Relaxed surfaces of AlSbO4 (P21/c)

Miller indices refer to the conventional cell with roughly a = 5.9 Å, b = 4.5 Å, c = 5.4 Å, beta = 123.2°. A slab's termination, or an adsorbate's site, needn't be the most stable one. Unless it was free, the lattice is the bulk crystal's, which may come from another functional.

A (010) slab (4 Al, 16 O and 4 Sb atoms), relaxed in r2SCAN:
24
Lattice="5.3917 0 0 -2.2151 5.007 0 0 0 22.9352" pbc="T T F"
O 1.372 0.765 7.078
O 2.959 3.424 7.068
Sb 1.641 2.412 7.991
Al -2.065 4.907 8.124
O 1.623 4.321 8.844
O -0.02 1.754 8.883
O 2.758 1.796 9.495
O -1.045 4.202 9.469
Al -1.072 2.492 10.327
Sb 0.542 4.988 10.327
O 4.296 0.794 11.213
O 0.464 3.195 11.18
O 3.189 3.298 11.722
O 1.571 0.692 11.756
Sb 1.65 2.485 12.608
Al -2.179 4.996 12.609
O 1.65 4.299 13.44
O 0.063 1.698 13.466
O 2.731 1.817 14.092
O -1.127 4.257 14.052
Al -0.958 2.404 14.812
Sb 0.534 4.915 14.945
O 4.067 0.921 15.867
O 0.264 3.268 15.857

A (010) slab with OH added as an adsorbate (4 Al, 1 H, 17 O and 4 Sb atoms, net moment 1 μB), relaxed in r2SCAN with the first 14 atoms held:
26
Lattice="5.3917 0 0 -2.2151 5.007 0 0 0 22.9352" pbc="T T F"
O 1.372 0.765 5.828
O 2.959 3.424 5.818
Sb 1.641 2.412 6.741
Al -2.065 4.907 6.874
O -0.02 1.754 7.633
O 1.623 4.321 7.594
O 2.758 1.796 8.245
O -1.045 4.202 8.219
Al -1.072 2.492 9.077
Sb 0.542 4.988 9.077
O 0.464 3.195 9.93
O 4.296 0.794 9.963
O 1.571 0.692 10.506
O 3.189 3.298 10.472
Al -2.196 4.985 11.348
Sb 1.657 2.493 11.365
O 0.085 1.664 12.201
O 1.625 4.3 12.214
O 2.788 1.798 12.814
O -1.155 4.217 12.787
Al -0.943 2.436 13.457
Sb 0.432 4.94 13.748
O 0.338 3.182 14.508
O 4.204 0.881 14.566
H 1.44 1.79 15.017
O 1.838 0.914 15.251

A (010) slab (4 Al, 16 O and 4 Sb atoms), relaxed in HSE06+D4 with the first 14 atoms held:
24
Lattice="5.3917 0 0 -2.2151 5.007 0 0 0 22.9352" pbc="T T F"
O 1.372 0.765 5.828
O 2.959 3.424 5.818
Sb 1.641 2.412 6.741
Al -2.065 4.907 6.874
O -0.02 1.754 7.633
O 1.623 4.321 7.594
O 2.758 1.796 8.245
O -1.045 4.202 8.219
Al -1.072 2.492 9.077
Sb 0.542 4.988 9.077
O 0.464 3.195 9.93
O 4.296 0.794 9.963
O 1.571 0.692 10.506
O 3.189 3.298 10.472
Sb 1.651 2.483 11.34
Al -2.179 4.996 11.345
O 0.065 1.705 12.189
O 1.651 4.292 12.164
O 2.729 1.811 12.805
O -1.126 4.272 12.778
Al -0.96 2.403 13.525
Sb 0.535 4.913 13.646
O 4.052 0.919 14.57
O 0.258 3.277 14.556

A (010) slab with OH added as an adsorbate (4 Al, 1 H, 17 O and 4 Sb atoms, net moment 1 μB), relaxed in HSE06+D4 with the first 14 atoms held:
26
Lattice="5.3917 0 0 -2.2151 5.007 0 0 0 22.9352" pbc="T T F"
O 1.372 0.765 5.828
O 2.959 3.424 5.818
Sb 1.641 2.412 6.741
Al -2.065 4.907 6.874
O -0.02 1.754 7.633
O 1.623 4.321 7.594
O 2.758 1.796 8.245
O -1.045 4.202 8.219
Al -1.072 2.492 9.077
Sb 0.542 4.988 9.077
O 0.464 3.195 9.93
O 4.296 0.794 9.963
O 1.571 0.692 10.506
O 3.189 3.298 10.472
Sb 1.66 2.493 11.35
Al -2.2 4.986 11.33
O 0.093 1.665 12.174
O 1.621 4.294 12.195
O -1.16 4.221 12.748
O 2.798 1.789 12.777
Al -0.945 2.45 13.4
Sb 0.415 4.938 13.707
O 0.334 3.184 14.447
O 4.228 0.864 14.512
H 1.452 1.769 14.966
O 1.861 0.904 15.191
